Relaxed surfaces of YPdSn (Pnma)

Miller indices refer to the conventional cell with roughly a = 7.1 Å, b = 4.6 Å, c = 7.9 Å. A slab's termination, or an adsorbate's site, needn't be the most stable one. Unless it was free, the lattice is the bulk crystal's, which may come from another functional.

A (101) slab (8 Pd, 8 Sn and 8 Y atoms), relaxed in RPBE:
24
Lattice="4.6854 0 0 0 10.8738 0 0 0 23.9742" pbc="T T F"
Sn 3.514 2.521 7.683
Y 1.171 4.635 7.855
Y 3.514 10.085 7.88
Pd 1.171 8.041 8.1
Sn 3.514 6.802 8.338
Pd 1.171 1.498 8.609
Pd 3.514 4.565 9.991
Sn 1.171 10.004 9.966
Y 3.514 1.24 10.839
Sn 1.171 3.432 10.817
Y 1.171 6.723 10.847
Pd 3.514 8.884 10.827
Pd 1.171 1.99 13.148
Y 3.514 4.151 13.128
Y 1.171 9.633 13.135
Sn 3.514 7.442 13.157
Sn 3.514 0.87 14.009
Pd 1.171 6.309 13.983
Pd 3.514 9.376 15.365
Sn 1.171 4.072 15.636
Pd 3.514 2.833 15.875
Y 1.171 0.789 16.094
Y 3.514 6.238 16.119
Sn 1.171 8.353 16.291

A (101) slab with H added as an adsorbate (1 H, 16 Pd, 16 Sn and 16 Y atoms), relaxed in RPBE with the first 24 atoms held:
49
Lattice="9.3709 0 0 0 10.8738 0 0 0 23.9742" pbc="T T F"
Sn 3.514 2.521 6.433
Sn 8.2 2.521 6.433
Y 1.171 4.635 6.605
Y 5.857 4.635 6.605
Y 3.514 10.085 6.63
Y 8.2 10.085 6.63
Pd 1.171 8.041 6.85
Pd 5.857 8.041 6.85
Sn 3.514 6.802 7.088
Sn 8.2 6.802 7.088
Pd 1.171 1.498 7.359
Pd 5.857 1.498 7.359
Pd 3.514 4.565 8.741
Pd 8.2 4.565 8.741
Sn 1.171 10.004 8.716
Sn 5.857 10.004 8.716
Y 3.514 1.24 9.589
Y 8.2 1.24 9.589
Sn 1.171 3.432 9.567
Sn 5.857 3.432 9.567
Y 1.171 6.723 9.597
Y 5.857 6.723 9.597
Pd 3.514 8.884 9.577
Pd 8.2 8.884 9.577
Pd 1.191 2.006 11.921
Pd 5.837 2.006 11.921
Y 3.514 4.148 11.866
Y 8.2 4.144 11.854
Sn 8.2 7.432 11.893
Sn 3.514 7.456 11.902
Y 1.164 9.656 11.896
Y 5.864 9.656 11.896
Sn 8.2 0.896 12.706
Pd 1.173 6.321 12.736
Pd 5.855 6.321 12.736
Sn 3.514 0.854 12.836
Pd 3.514 9.34 14.126
Pd 8.2 9.369 14.06
Sn 1.158 4.024 14.265
Sn 5.87 4.024 14.265
Pd 3.514 2.849 14.647
Pd 8.2 2.801 14.838
Y 3.514 6.214 14.849
Y 8.2 6.166 14.846
Y 1.044 0.8 14.924
Y 5.984 0.8 14.924
Sn 1.156 8.334 15.023
Sn 5.872 8.334 15.023
H 8.2 1.448 15.942

A (101) slab with H added as an adsorbate (1 H, 16 Pd, 16 Sn and 16 Y atoms), relaxed in RPBE with the first 24 atoms held:
49
Lattice="9.3709 0 0 0 10.8738 0 0 0 23.9742" pbc="T T F"
Sn 3.514 2.521 6.433
Sn 8.2 2.521 6.433
Y 1.171 4.635 6.605
Y 5.857 4.635 6.605
Y 3.514 10.085 6.63
Y 8.2 10.085 6.63
Pd 1.171 8.041 6.85
Pd 5.857 8.041 6.85
Sn 3.514 6.802 7.088
Sn 8.2 6.802 7.088
Pd 1.171 1.498 7.359
Pd 5.857 1.498 7.359
Pd 3.514 4.565 8.741
Pd 8.2 4.565 8.741
Sn 1.171 10.004 8.716
Sn 5.857 10.004 8.716
Y 3.514 1.24 9.589
Y 8.2 1.24 9.589
Sn 1.171 3.432 9.567
Sn 5.857 3.432 9.567
Y 1.171 6.723 9.597
Y 5.857 6.723 9.597
Pd 3.514 8.884 9.577
Pd 8.2 8.884 9.577
Y 8.2 4.202 11.849
Pd 1.186 1.979 11.891
Pd 5.842 1.979 11.891
Y 3.514 4.117 11.886
Sn 3.514 7.412 11.911
Y 1.22 9.65 11.869
Y 5.808 9.65 11.869
Sn 8.2 7.543 11.984
Sn 8.2 0.826 12.638
Pd 1.157 6.273 12.698
Pd 5.871 6.273 12.698
Sn 3.514 0.887 12.84
Pd 3.514 9.358 14.097
Pd 8.2 9.477 14.269
Sn 1.182 4.072 14.41
Sn 5.846 4.072 14.41
Pd 8.2 2.856 14.453
Pd 3.514 2.827 14.693
Y 1.046 0.757 14.856
Y 5.982 0.757 14.856
Y 3.514 6.184 14.879
Y 8.2 6.204 14.869
Sn 1.2 8.288 14.981
Sn 5.828 8.288 14.981
H 8.2 10.7 15.55
